Relaxed structures from a DFT study of an O vacancy near the interface of amorphous Al2O3 on amorphous SiO2

They can include metastable forms and reference structures, such as a clean host or a free molecule. Learned potentials proposed many of the starting structures, and made any amorphous part.

A periodic cell (Al52O147Si35), relaxed in r2SCAN:
234
Lattice="11 0 0 0 11 0 0 0 24.3453" pbc="T T T"
Al 5.425 1.049 0.078
Al 2.449 2.858 0.053
O 0.859 2.09 0.181
Si 7.089 7.363 0.249
O 3.973 8.99 0.24
O 3.04 6.133 0.335
O 4.079 2.15 0.392
Si 8.894 5.026 0.405
Al 5.939 4.806 0.603
O 2.18 10.655 0.641
Al 10.379 2.978 0.745
Al 0.456 0.449 0.851
O 9.633 1.447 1.209
O 7.58 4.336 1.184
O 6.017 6.526 1.195
Al 9.838 7.713 1.177
O 8.084 8.284 1.202
O 9.509 6.013 1.615
O 1.828 8.164 1.554
Al 3.687 10.259 1.563
O 5.127 0.267 1.697
O 2.561 3.503 1.724
Al 2.367 6.484 1.884
Al 4.132 2.877 2.114
O 5.361 4.078 2.082
O 10.857 3.586 2.344
Al 8.528 1.262 2.558
O 10.496 8.49 2.557
O 0.47 10.9 2.576
O 7.502 10.839 2.721
O 1.174 5.579 2.82
Al 7.422 9.089 2.787
Al 1.187 9.253 2.843
Al 5.388 6.809 2.917
O 5.821 8.474 2.947
Al 7.087 4.124 3.006
Al 10.291 5.182 2.972
O 7.094 2.271 3.063
Al 1.495 3.716 3.118
O 3.008 9.973 3.148
Al 5.927 0.876 3.238
O 3.627 6.561 3.202
O 4.379 1.976 3.612
O 8.722 4.419 3.694
O 1.601 2.043 3.904
O 6.304 5.616 3.922
Al 0.273 0.926 3.993
O 9.547 1.389 3.999
O 8.39 8.406 4.069
O 10.184 6.269 4.331
Al 10.182 8 4.312
O 2.724 4.12 4.38
O 0.952 8.588 4.481
Al 3.836 10.34 4.657
O 5.54 10.847 4.656
Al 3.009 5.797 4.756
Al 3.113 2.385 4.965
Al 9.11 5.201 5.343
O 10.829 3.297 5.449
Al 9.351 2.377 5.458
O 0.22 10.919 5.494
O 2.966 0.572 5.597
O 3.536 8.85 5.586
Al 6.188 5.96 5.749
O 4.369 5.737 5.82
Al 7.863 8.23 5.774
Al 1.85 8.369 5.941
O 7.974 6.407 5.982
O 8.338 3.674 6.077
O 1.963 6.627 6.102
O 6.077 7.754 6.139
O 7.955 10.05 6.096
Al 6.488 0.05 6.209
O 9.822 8.354 6.181
Al 9.673 10.424 6.464
Al 1.584 0.177 6.604
O 6.535 1.695 6.578
O 3.485 3.005 6.666
O 10.27 5.493 6.732
O 9.445 1.231 6.778
Al 4.703 8.559 6.866
Al 10.95 3.939 7.045
O 6.068 4.625 7.024
Al 7.07 3.192 7.163
Al 4.307 4.578 7.263
O 1.673 9.528 7.344
O 5.582 10.023 7.252
Al 9.797 6.931 7.616
O 1.246 1.476 7.719
O 1.518 4.263 7.693
Al 1.815 5.978 7.812
O 10.115 10.476 8.204
Al 2.493 2.835 8.252
O 3.51 5.895 8.338
Al 10.484 1.319 8.352
O 10.102 3.117 8.394
O 0.444 6.983 8.461
O 8.741 8.128 8.53
O 3.978 8.761 8.507
O 8.686 5.703 8.758
O 7.327 3.305 8.965
O 4.226 3.627 8.968
Al 2.41 9.391 9.009
Al 5.693 9.619 8.993
Al 8.919 9.717 9.246
O 7.308 10.405 9.319
Al 8.952 4.056 9.357
Al 7.72 7.008 9.422
O 6.2 7.936 9.645
O 5.038 0.127 9.714
Al 5.797 3.656 9.845
O 1.904 2.745 9.943
O 2.408 10.867 9.963
Al 3.687 5.354 10.136
O 10.813 1.039 10.193
O 1.736 5.467 10.202
Al 0.662 6.89 10.241
O 1.879 8.222 10.309
O 5.592 5.299 10.405
Al 6.652 0.654 10.516
Al 1.565 1.251 10.813
O 8.275 1.241 10.933
O 9.762 4.166 10.903
O 9.494 9.879 10.861
O 5.893 2.409 11.115
O 3.988 6.883 11.132
Al 4.008 10.834 11.104
Si 9.631 0.427 11.226
O 7.762 6.754 11.156
Al 5.843 6.976 11.249
O 10.303 7.261 11.191
Al 1.497 3.968 11.291
Si 2.912 7.994 11.628
O 3.309 4.153 11.689
O 3.668 9.336 11.887
O 5.801 10.908 11.941
O 3.077 1 12.051
O 0.926 2.373 12.201
O 7.576 3.983 12.248
Si 9.041 7.083 12.161
Si 9.157 4.296 12.402
Si 6.422 2.956 12.61
O 0.897 4.952 12.64
O 10.165 0.635 12.739
O 1.982 7.383 12.779
O 6.006 7.741 12.837
O 9.248 5.759 13.062
O 8.572 8.254 13.169
Si 10.776 2.023 13.331
O 5.298 3.857 13.346
Si 3.694 4.023 13.284
O 9.716 3.206 13.425
Si 6.073 0.235 13.505
O 6.841 1.68 13.517
Si 1.651 5.989 13.583
Si 3.216 1.104 13.687
Si 7.079 8.403 13.838
O 3.091 2.687 14.008
O 3.086 5.317 14.049
O 6.865 10.008 14.147
O 4.626 0.494 14.179
O 2.088 0.189 14.389
O 0.735 6.428 14.818
O 0.174 1.777 14.872
O 7.072 7.734 15.316
Si 1.06 0.624 15.568
O 0.174 10.416 16.131
Si 0.065 6.501 16.264
O 9.862 5.432 16.464
O 10.463 7.979 16.545
O 1.932 1.233 16.767
Si 6.916 7.801 16.918
O 5.479 7.162 17.309
Si 10.744 9.377 17.296
O 1.199 6.173 17.355
O 7.114 9.375 17.412
O 7.901 6.721 17.618
O 8.246 1.14 17.657
O 1.66 3.606 17.755
Si 8.914 5.481 17.781
O 8.27 3.972 17.933
O 3.197 8.077 17.853
Si 1.893 2.065 18.131
O 9.482 9.915 18.135
Si 8.007 10.552 18.158
Si 1.911 5.102 18.31
O 3.49 5.493 18.298
Si 4.259 6.938 18.313
O 0.863 9.175 18.427
Si 8.087 2.5 18.599
O 3.303 1.921 18.917
Si 2.352 8.925 18.923
O 0.775 1.382 19.126
O 9.807 5.919 19.065
O 3.091 10.334 19.101
O 6.583 2.301 19.197
O 7.327 10.795 19.631
O 1.198 5.136 19.775
Si 3.442 0.656 19.925
O 9.104 2.438 19.901
O 4.716 7.166 19.868
Si 6.43 1.036 20.213
Si 10.758 5.638 20.342
O 2.365 8.095 20.315
O 4.93 0.55 20.443
Si 0.817 1.181 20.753
O 2.363 0.845 21.143
Si 3.682 7.523 21.08
O 9.858 4.627 21.241
Si 9.777 3.038 21.258
O 10.807 0.09 21.364
O 0.321 2.572 21.394
O 0.078 6.803 21.373
O 6.861 1.586 21.647
O 3.386 6.264 22.023
O 4.324 8.727 21.957
O 9.854 8.863 22.145
O 9.014 2.589 22.635
Si 0.026 7.827 22.594
Si 10.008 10.389 22.602
O 8.543 0.021 22.843
O 1.49 8.476 22.843
Si 7.845 1.469 22.897
O 2.522 4.041 23.178
Si 3.485 5.322 23.34
Si 5.016 9.218 23.305
O 5.298 10.775 23.29
O 5.033 4.832 23.524
O 6.335 8.305 23.565
O 7.976 6.175 23.895
O 10.577 7.276 24.043
O 10.769 10.382 24.025
O 6.99 1.763 24.232
Al 2.141 8.961 24.326

A periodic cell (Al52O147Si35, charge +2), relaxed in r2SCAN:
234
Lattice="11 0 0 0 11 0 0 0 24.3453" pbc="T T T"
Al 2.478 8.336 0.024
Si 7.253 7.87 0.056
Al 5.171 0.962 0.162
Al 2.483 2.994 0.175
Al 6.049 3.717 0.182
O 2.957 6.328 0.172
O 4.304 8.62 0.203
O 1.104 1.906 0.44
O 7.731 4.214 0.435
O 4.101 2.301 0.559
Si 8.039 5.726 0.591
O 2.603 10.209 0.649
Al 1.142 0.109 0.777
Al 10.499 2.487 0.923
O 9.1 1.614 1.131
O 6.632 6.622 1.145
O 8.22 8.655 1.133
Al 9.906 7.826 1.168
O 9.299 6.116 1.535
O 5.127 0.165 1.739
O 2.004 7.973 1.707
Al 4.074 9.7 1.739
O 2.628 3.842 1.769
O 5.64 3.979 1.935
Al 2.386 6.24 1.885
O 10.851 3.626 2.142
Al 4.151 3.107 2.261
O 0.717 10.817 2.499
O 5.676 8.52 2.609
O 10.576 8.487 2.59
Al 8.42 1.282 2.662
Al 10.175 5.193 2.817
O 1.06 5.567 2.825
Al 5.466 6.742 2.765
Al 7.373 9.143 2.754
O 7.419 10.867 2.843
Al 1.337 9.114 2.906
O 3.726 6.363 3.111
Al 1.41 3.765 3.174
Al 6.977 4.048 3.229
O 3.119 9.783 3.229
Al 5.83 0.868 3.312
O 7.027 2.249 3.274
O 8.665 4.394 3.487
O 4.37 2.064 3.64
O 1.568 2.068 3.83
Al 0.361 0.806 3.912
O 9.666 1.391 3.89
O 6.268 5.6 3.894
O 8.289 8.344 3.985
O 10.087 6.245 4.216
Al 10.181 7.973 4.303
O 2.696 4.125 4.385
O 0.981 8.495 4.537
O 5.47 10.813 4.695
Al 3.025 5.789 4.814
Al 3.797 10.263 4.762
Al 3.074 2.377 4.981
O 10.788 3.468 5.305
Al 9.128 5.182 5.293
Al 9.411 2.387 5.358
O 0.222 10.867 5.434
O 2.89 0.557 5.553
Al 7.858 8.212 5.742
O 3.519 8.783 5.683
O 4.399 5.705 5.819
Al 6.189 5.958 5.766
O 8.281 3.638 5.886
O 7.954 6.374 5.897
Al 1.829 8.297 6.037
O 7.943 10.052 6.023
O 6.072 7.749 6.114
O 9.778 8.352 6.109
Al 6.472 0.025 6.234
O 1.982 6.561 6.169
Al 9.65 10.436 6.413
Al 1.54 0.139 6.61
O 6.531 1.671 6.576
O 3.492 2.978 6.64
O 9.492 1.261 6.671
O 10.242 5.522 6.689
Al 4.71 8.502 6.943
Al 10.978 3.989 6.975
O 6.098 4.595 6.989
Al 7.108 3.167 7.121
Al 4.34 4.539 7.274
O 5.587 9.982 7.269
O 1.643 9.519 7.379
O 1.541 4.242 7.647
Al 9.797 6.918 7.646
O 1.23 1.489 7.662
Al 1.854 5.934 7.964
O 10.078 10.518 8.147
Al 2.509 2.813 8.238
Al 10.483 1.351 8.319
O 10.087 3.152 8.291
O 3.589 5.878 8.339
O 0.439 6.993 8.454
O 8.733 8.15 8.489
O 3.965 8.766 8.552
O 8.688 5.729 8.731
O 7.36 3.313 8.918
O 4.263 3.58 8.925
Al 2.405 9.411 9.049
Al 5.688 9.636 9.025
Al 8.916 9.739 9.223
Al 8.968 4.076 9.326
O 7.306 10.42 9.313
Al 7.72 7.034 9.414
O 6.195 7.943 9.626
O 5.037 0.156 9.707
Al 5.827 3.657 9.813
O 1.904 2.76 9.913
O 2.403 10.905 9.955
O 10.814 1.084 10.146
O 1.75 5.492 10.068
Al 3.733 5.368 10.15
Al 0.656 6.916 10.251
O 1.878 8.231 10.328
O 5.607 5.302 10.378
Al 6.656 0.681 10.513
Al 1.564 1.279 10.816
O 9.529 9.908 10.817
O 8.285 1.263 10.905
O 9.792 4.189 10.859
O 5.907 2.425 11.087
O 7.756 6.769 11.14
O 3.992 6.887 11.148
Al 4.019 10.875 11.112
Si 9.645 0.457 11.192
Al 1.489 3.999 11.24
O 10.277 7.296 11.15
Al 5.852 6.99 11.255
O 3.297 4.188 11.646
Si 2.927 8.016 11.644
O 3.7 9.355 11.849
O 5.804 10.945 11.937
O 3.052 1.005 12.067
Si 9.036 7.111 12.146
O 0.93 2.431 12.175
O 7.59 4.003 12.183
Si 9.168 4.323 12.361
O 0.896 5.068 12.521
Si 6.432 2.991 12.581
O 10.201 0.664 12.695
O 1.995 7.447 12.813
O 6.018 7.774 12.827
O 9.252 5.781 13.03
O 8.581 8.295 13.135
Si 10.783 2.055 13.307
O 5.301 3.908 13.286
Si 3.694 4.054 13.25
O 9.724 3.239 13.388
Si 6.084 0.274 13.501
O 6.848 1.723 13.499
Si 1.634 6.03 13.563
Si 3.221 1.131 13.705
Si 7.096 8.442 13.823
O 3.103 2.722 13.983
O 3.059 5.335 14.011
O 6.881 10.046 14.133
O 4.639 0.528 14.176
O 2.111 0.237 14.455
O 0.168 1.809 14.847
O 0.695 6.396 14.805
O 7.124 7.762 15.293
Si 1.038 0.673 15.592
O 0.151 10.458 16.142
Si 0.027 6.529 16.253
O 9.824 5.47 16.501
O 10.439 8.017 16.509
O 1.838 1.308 16.827
Si 6.909 7.837 16.886
O 5.451 7.191 17.201
Si 10.715 9.402 17.288
O 1.155 6.233 17.362
O 7.088 9.415 17.379
O 8.244 1.187 17.721
O 7.866 6.771 17.651
Si 8.879 5.531 17.818
O 3.189 8.133 17.815
O 1.558 3.668 17.855
O 8.236 4.021 17.983
O 9.453 9.935 18.137
Si 7.979 10.577 18.149
Si 1.793 2.122 18.197
Si 4.247 6.968 18.218
Si 1.863 5.178 18.334
O 3.45 5.538 18.261
O 0.83 9.179 18.431
Si 8.061 2.552 18.647
Si 2.326 8.933 18.906
O 3.199 1.956 18.988
O 9.76 5.96 19.122
O 0.668 1.445 19.199
O 6.554 2.334 19.243
O 3.043 10.344 19.156
O 7.243 10.787 19.608
O 1.193 5.288 19.826
O 4.758 7.174 19.768
Si 3.36 0.679 19.971
O 9.057 2.535 19.982
Si 6.374 1.032 20.197
O 2.377 8.049 20.28
Si 10.738 5.751 20.388
O 4.861 0.616 20.482
Si 0.722 1.193 20.811
Si 3.73 7.493 20.974
O 2.267 0.834 21.192
Si 9.739 3.128 21.326
O 9.918 4.707 21.335
O 10.674 0.105 21.4
O 10.993 6.957 21.41
O 0.243 2.555 21.545
O 6.874 1.501 21.649
O 4.373 8.686 21.872
O 3.522 6.222 21.951
O 9.854 8.937 22.496
O 8.915 2.723 22.714
Si 0.103 7.891 22.7
Si 9.998 10.511 22.755
Si 7.789 1.561 22.93
O 1.599 8.484 22.9
O 8.523 0.142 23.098
O 2.505 4.091 23.237
Si 4.987 9.291 23.187
Si 3.532 5.338 23.293
O 4.93 10.868 23.254
O 6.526 8.805 23.39
O 5.021 4.773 23.642
O 8.139 6.727 23.659
O 6.607 1.989 24.101
O 10.871 10.668 24.092
O 10.827 7.289 24.187

A periodic cell (Al52O147Si35, charge +1, net moment 1 μB), relaxed in r2SCAN:
234
Lattice="11 0 0 0 11 0 0 0 24.3453" pbc="T T T"
Al 2.58 2.947 0.143
O 2.988 6.208 0.129
Al 5.269 0.946 0.231
Al 2.314 8.003 0.184
Si 8.875 5.12 0.28
Si 7.111 7.429 0.263
O 1.264 1.839 0.397
O 4.077 8.661 0.414
Al 0.999 0.036 0.623
Al 5.986 4.763 0.563
O 4.072 2.154 0.715
O 7.658 4.365 1.12
O 6.044 6.508 1.146
O 1.843 9.625 1.079
O 9.226 1.897 1.164
Al 9.93 7.699 1.237
O 8.132 8.2 1.318
Al 10.865 2.138 1.466
O 9.745 5.884 1.503
O 2.692 3.975 1.655
O 1.657 7.33 1.742
O 5.179 0.039 1.794
Al 2.436 5.758 1.954
Al 4.424 9.467 1.982
O 5.443 4.139 2.118
O 0.305 0.479 2.231
Al 4.077 3.071 2.335
O 0.083 3.493 2.519
Al 8.442 1.319 2.557
O 10.549 8.654 2.553
Al 1.442 8.811 2.696
O 5.742 8.456 2.768
Al 7.454 9.102 2.789
O 7.519 10.836 2.767
Al 5.43 6.641 2.864
Al 7.157 4.092 2.98
Al 10.358 5.093 2.994
O 7.036 2.272 3.149
O 3.725 6.299 3.147
O 3.178 9.594 3.217
Al 5.894 0.849 3.28
O 1.292 5.374 3.447
O 4.41 1.916 3.641
O 8.807 4.306 3.679
Al 1.237 3.567 3.92
O 6.452 5.634 3.915
Al 0.266 0.752 3.951
O 9.581 1.382 3.96
O 8.347 8.421 4.089
O 1.628 1.831 4.162
O 10.025 6.342 4.178
Al 10.206 8.063 4.298
O 2.921 3.875 4.448
O 1.033 8.462 4.437
Al 2.923 5.663 4.731
O 5.551 10.738 4.66
Al 3.873 10.14 4.755
Al 3.268 2.176 5.075
O 10.955 3.431 5.305
Al 9.083 5.271 5.301
Al 9.42 2.435 5.353
O 0.237 10.761 5.427
O 3.057 0.399 5.667
Al 6.177 5.949 5.742
O 3.542 8.688 5.686
O 4.367 5.65 5.752
Al 7.874 8.229 5.813
O 7.968 6.417 6.016
Al 1.835 8.239 5.972
O 8.446 3.696 6.077
O 6.067 7.737 6.125
O 9.851 8.361 6.144
O 7.972 10.048 6.125
Al 6.49 0.013 6.224
O 1.96 6.51 6.161
Al 9.687 10.432 6.436
O 6.614 1.676 6.502
Al 1.587 0.078 6.585
O 10.301 5.533 6.633
O 9.601 1.281 6.657
O 3.591 2.864 6.73
Al 10.992 3.999 7
O 6.103 4.583 6.968
Al 4.71 8.467 6.97
Al 7.133 3.175 7.118
Al 4.34 4.533 7.238
O 5.576 9.979 7.253
O 1.651 9.451 7.355
O 1.593 4.211 7.614
Al 9.826 6.925 7.608
O 1.28 1.429 7.655
Al 1.877 5.923 7.928
Al 2.535 2.769 8.242
O 10.09 10.523 8.168
Al 10.536 1.338 8.312
O 10.155 3.149 8.325
O 3.614 5.905 8.299
O 0.448 6.948 8.457
O 8.75 8.144 8.478
O 3.985 8.775 8.579
O 8.728 5.715 8.716
O 7.375 3.301 8.917
O 4.266 3.647 8.973
Al 2.4 9.383 9.031
Al 5.691 9.646 9.011
Al 8.914 9.734 9.217
Al 8.99 4.065 9.318
O 7.307 10.428 9.304
Al 7.743 7.016 9.388
O 6.221 7.942 9.597
O 5.043 0.174 9.695
Al 5.855 3.669 9.819
O 1.927 2.725 9.911
O 1.784 5.454 10.045
O 2.402 10.873 9.953
O 10.83 1.07 10.15
Al 3.766 5.342 10.104
Al 0.676 6.87 10.243
O 1.888 8.199 10.313
O 5.656 5.316 10.368
Al 6.661 0.688 10.507
Al 1.572 1.252 10.82
O 9.516 9.902 10.817
O 8.292 1.265 10.898
O 9.784 4.179 10.861
O 5.918 2.437 11.092
O 7.785 6.776 11.119
O 4.011 6.865 11.12
Al 4.022 10.858 11.093
Si 9.647 0.451 11.183
Al 1.528 3.978 11.231
Al 5.872 6.996 11.223
O 10.312 7.289 11.154
Si 2.947 7.992 11.619
O 3.321 4.173 11.65
O 3.721 9.332 11.823
O 5.807 10.949 11.924
O 3.06 0.983 12.059
Si 9.058 7.109 12.133
O 0.944 2.417 12.174
O 7.595 4.009 12.206
Si 9.176 4.32 12.363
O 0.905 5.064 12.485
Si 6.434 2.999 12.591
O 10.2 0.657 12.687
O 2.023 7.433 12.799
O 6.033 7.79 12.787
O 9.264 5.781 13.023
O 8.597 8.287 13.128
Si 10.79 2.043 13.302
O 5.306 3.914 13.304
Si 3.697 4.047 13.256
O 9.741 3.236 13.386
Si 6.092 0.273 13.488
O 6.848 1.725 13.498
Si 1.625 6.023 13.544
Si 3.23 1.115 13.698
Si 7.104 8.447 13.796
O 3.116 2.705 13.976
O 3.037 5.315 14.017
O 6.909 10.053 14.103
O 4.647 0.51 14.169
O 2.117 0.226 14.442
O 0.161 1.78 14.84
O 0.647 6.404 14.751
O 7.083 7.772 15.262
Si 1.062 0.673 15.596
Si 10.968 6.567 16.197
O 0.228 10.443 16.179
O 10.343 8.048 16.419
O 9.788 5.483 16.461
O 1.869 1.367 16.785
Si 6.874 7.888 16.856
O 5.396 7.323 17.2
O 1.129 6.35 17.291
Si 10.675 9.384 17.272
O 7.072 9.463 17.327
O 1.76 3.818 17.592
O 7.799 6.781 17.592
O 8.164 1.23 17.664
Si 8.825 5.553 17.774
O 3.2 8.361 17.899
O 8.17 4.05 17.965
Si 1.891 2.301 18.081
O 9.425 9.998 18.073
Si 7.948 10.626 18.115
Si 1.862 5.289 18.24
O 3.416 5.744 18.287
Si 4.225 7.159 18.265
O 0.709 9.017 18.445
Si 7.976 2.571 18.628
O 3.292 2.059 18.862
O 9.721 6.044 19.038
Si 2.21 9.03 18.977
O 0.716 1.871 19.136
O 6.479 2.326 19.237
O 2.64 10.551 19.201
O 7.247 10.809 19.584
O 1.102 5.218 19.687
O 4.75 7.327 19.809
Si 3.301 0.824 19.913
O 8.974 2.519 19.939
Si 6.306 1.005 20.184
O 4.796 0.474 20.304
Si 10.681 5.738 20.301
O 2.366 8.165 20.35
Si 0.729 1.459 20.715
O 10.798 0.177 21.007
Si 3.691 7.517 21.027
O 2.29 1.212 21.146
O 9.757 4.748 21.199
Si 9.551 3.175 21.311
O 0.041 6.866 21.366
O 0.045 2.614 21.613
O 6.643 1.43 21.682
O 3.423 6.139 21.823
O 4.35 8.548 22.083
O 10.001 9.032 22.053
Si 10.097 10.602 22.359
O 8.586 2.888 22.598
Si 0.058 7.917 22.575
O 8.651 0.237 22.716
Si 7.7 1.533 22.884
O 1.583 8.27 22.987
O 2.597 3.97 23.136
Si 3.518 5.285 23.186
Si 4.937 9.168 23.404
O 4.875 10.743 23.419
O 5.05 4.827 23.51
O 6.421 8.529 23.698
O 10.98 10.781 23.671
O 7.962 6.274 23.849
O 10.431 7.44 23.995
O 6.807 1.647 24.229

A periodic cell (Al52O147Si35, charge +2), relaxed in r2SCAN:
234
Lattice="11 0 0 0 11 0 0 0 24.3453" pbc="T T T"
O 6.78 1.709 0.018
O 3.021 6.231 0.035
Al 2.596 2.958 0.118
Al 2.309 7.967 0.122
Si 7.065 7.19 0.154
Al 5.236 0.92 0.271
O 4.068 8.668 0.374
O 1.32 1.831 0.493
Al 5.714 4.587 0.595
Al 1.084 0.025 0.693
O 4.04 2.126 0.725
O 7.407 4.13 0.992
O 9.649 5.36 1.041
O 5.977 6.341 1.076
Al 9.918 7.397 1.089
O 1.827 9.55 1.102
O 9.246 1.993 1.204
O 8.134 7.875 1.227
Al 10.911 2.092 1.526
O 2.661 4.005 1.583
O 1.578 7.219 1.634
O 5.163 10.948 1.77
Al 2.437 5.736 1.981
Al 4.433 9.372 1.975
O 5.291 4.025 2.195
O 0.301 0.431 2.268
O 10.489 8.399 2.416
Al 8.424 1.248 2.534
Al 3.871 3.057 2.544
O 0.12 3.491 2.545
Al 1.384 8.672 2.645
O 7.591 10.705 2.613
Al 9.953 4.79 2.721
O 5.805 8.379 2.666
Al 7.531 8.971 2.656
Al 5.46 6.601 2.81
Al 6.949 3.932 2.978
O 6.96 2.118 3.111
O 3.762 6.342 3.084
O 3.185 9.473 3.204
Al 5.836 0.728 3.251
O 4.341 1.707 3.627
O 8.607 4.101 3.589
O 1.496 5.387 3.589
O 9.56 1.325 3.948
O 6.406 5.544 3.861
O 9.962 6.105 3.886
Al 0.254 0.707 3.993
Al 1.218 3.624 3.972
O 8.353 8.296 4.009
O 1.563 1.846 4.233
O 3.081 3.731 4.218
Al 10.169 7.853 4.186
O 0.967 8.351 4.376
O 5.569 10.607 4.627
Al 2.959 5.638 4.664
Al 3.868 10.056 4.736
Al 3.251 2.066 5.065
Al 9.084 5.15 5.226
O 10.879 3.428 5.284
Al 9.393 2.344 5.367
O 0.241 10.674 5.426
O 3.039 0.311 5.652
O 4.355 5.565 5.71
Al 6.164 5.868 5.694
Al 7.867 8.133 5.741
O 3.524 8.618 5.68
O 7.949 6.314 5.866
Al 1.801 8.181 5.936
O 8.423 3.623 6.041
O 6.063 7.649 6.119
O 9.831 8.205 6.072
O 7.99 9.954 6.057
O 1.97 6.468 6.162
Al 6.509 10.922 6.186
O 6.629 1.594 6.444
Al 9.689 10.345 6.423
O 10.275 5.516 6.549
Al 1.581 0.012 6.598
O 9.6 1.197 6.648
O 3.525 2.842 6.673
O 6.087 4.506 6.922
Al 10.955 3.989 6.99
Al 4.704 8.402 6.964
Al 7.111 3.099 7.091
Al 4.327 4.481 7.216
O 5.594 9.908 7.23
O 1.636 9.385 7.346
O 1.269 1.381 7.643
O 1.56 4.18 7.596
Al 9.82 6.885 7.575
Al 1.88 5.891 7.914
Al 2.509 2.737 8.227
O 10.095 10.451 8.155
Al 10.528 1.285 8.304
O 10.123 3.106 8.289
O 3.623 5.864 8.277
O 0.427 6.885 8.437
O 8.746 8.106 8.456
O 3.984 8.749 8.567
O 8.694 5.674 8.663
O 7.356 3.247 8.885
O 4.26 3.589 8.922
Al 2.402 9.356 9.024
Al 5.687 9.62 8.999
Al 8.908 9.691 9.22
Al 8.964 4.029 9.29
O 7.308 10.411 9.285
Al 7.727 6.982 9.369
O 6.218 7.927 9.603
O 5.037 0.155 9.673
Al 5.838 3.643 9.785
O 1.917 2.707 9.9
O 2.395 10.858 9.938
O 1.793 5.438 10.025
O 10.814 1.043 10.139
Al 3.77 5.337 10.096
Al 0.671 6.843 10.223
O 5.653 5.296 10.329
O 1.892 8.165 10.294
Al 6.654 0.675 10.487
Al 1.556 1.236 10.816
O 9.781 4.181 10.82
O 9.501 9.884 10.821
O 8.281 1.247 10.908
O 5.896 2.429 11.071
O 4.025 6.841 11.132
O 7.789 6.766 11.105
O 10.312 7.279 11.13
Al 4.013 10.856 11.082
Si 9.637 0.432 11.19
Al 1.524 3.978 11.224
Al 5.886 6.989 11.244
O 3.316 4.169 11.635
Si 2.955 7.976 11.602
O 3.749 9.307 11.777
O 5.785 10.963 11.907
O 3.007 0.924 12.09
O 7.579 4.017 12.14
Si 9.065 7.103 12.118
O 0.934 2.434 12.152
Si 9.158 4.317 12.32
O 0.905 5.086 12.479
Si 6.418 3.015 12.557
O 10.221 0.654 12.685
O 2.033 7.449 12.796
O 6.077 7.765 12.833
O 9.262 5.768 13.001
O 8.632 8.282 13.124
Si 3.696 4.059 13.242
Si 10.786 2.063 13.281
O 9.7 3.222 13.339
O 5.307 3.951 13.274
Si 6.09 0.293 13.465
O 6.826 1.753 13.48
Si 1.621 6.047 13.545
Si 3.227 1.11 13.723
Si 7.152 8.478 13.809
O 3.138 2.708 13.959
O 3.024 5.317 14.013
O 6.949 10.092 14.053
O 4.649 0.494 14.165
O 2.14 0.288 14.579
O 0.192 1.883 14.823
O 0.667 6.484 14.768
O 7.199 7.935 15.338
Si 1.037 0.795 15.657
Si 0.012 6.7 16.219
O 0.117 10.615 16.22
O 9.814 5.633 16.487
O 10.413 8.183 16.517
O 1.767 1.475 16.915
Si 6.964 8.068 16.925
O 5.486 7.478 17.216
O 1.164 6.472 17.322
Si 10.704 9.542 17.354
O 7.133 9.637 17.477
O 1.792 3.939 17.698
O 7.885 6.962 17.688
Si 8.855 5.682 17.793
O 8.316 1.393 17.919
O 3.293 8.518 17.918
O 8.185 4.185 17.97
Si 1.874 2.422 18.193
O 3.488 5.881 18.244
Si 1.934 5.438 18.266
Si 4.304 7.294 18.259
O 9.473 10.094 18.251
Si 8.014 10.777 18.309
O 0.843 9.295 18.462
Si 8.023 2.787 18.761
O 3.276 2.14 18.961
Si 2.322 9.16 19.029
O 9.737 5.991 19.112
O 0.696 2.078 19.295
O 6.518 2.536 19.326
O 2.876 10.603 19.449
O 1.216 5.438 19.746
O 7.258 0.025 19.77
O 4.822 7.401 19.813
Si 3.36 0.982 20.09
O 8.924 2.944 20.187
Si 10.789 5.965 20.312
O 2.403 8.168 20.319
Si 6.376 1.284 20.354
O 4.857 0.857 20.625
Si 0.727 1.575 20.839
Si 3.724 7.528 21
O 10.838 0.248 21.06
O 10.949 7.316 21.123
O 2.282 1.359 21.275
Si 9.671 3.498 21.492
O 10.084 5.019 21.467
O 3.442 6.123 21.75
O 6.872 1.899 21.78
O 10.975 2.638 21.838
O 4.306 8.568 22.09
O 9.836 9.223 22.29
Si 10.147 10.779 22.455
Si 10.958 8.053 22.55
O 8.84 0.688 22.817
O 1.481 8.359 22.997
Si 7.741 1.788 23.106
O 8.688 3.458 23.069
O 2.486 3.977 23.095
Si 3.459 5.26 23.112
O 4.953 4.678 23.446
Si 4.986 9.126 23.394
O 5.088 10.705 23.405
O 7.82 6.016 23.641
O 6.417 8.356 23.642
O 0.083 10.905 23.715
O 10.353 7.257 23.82
Si 8.523 4.708 24.319
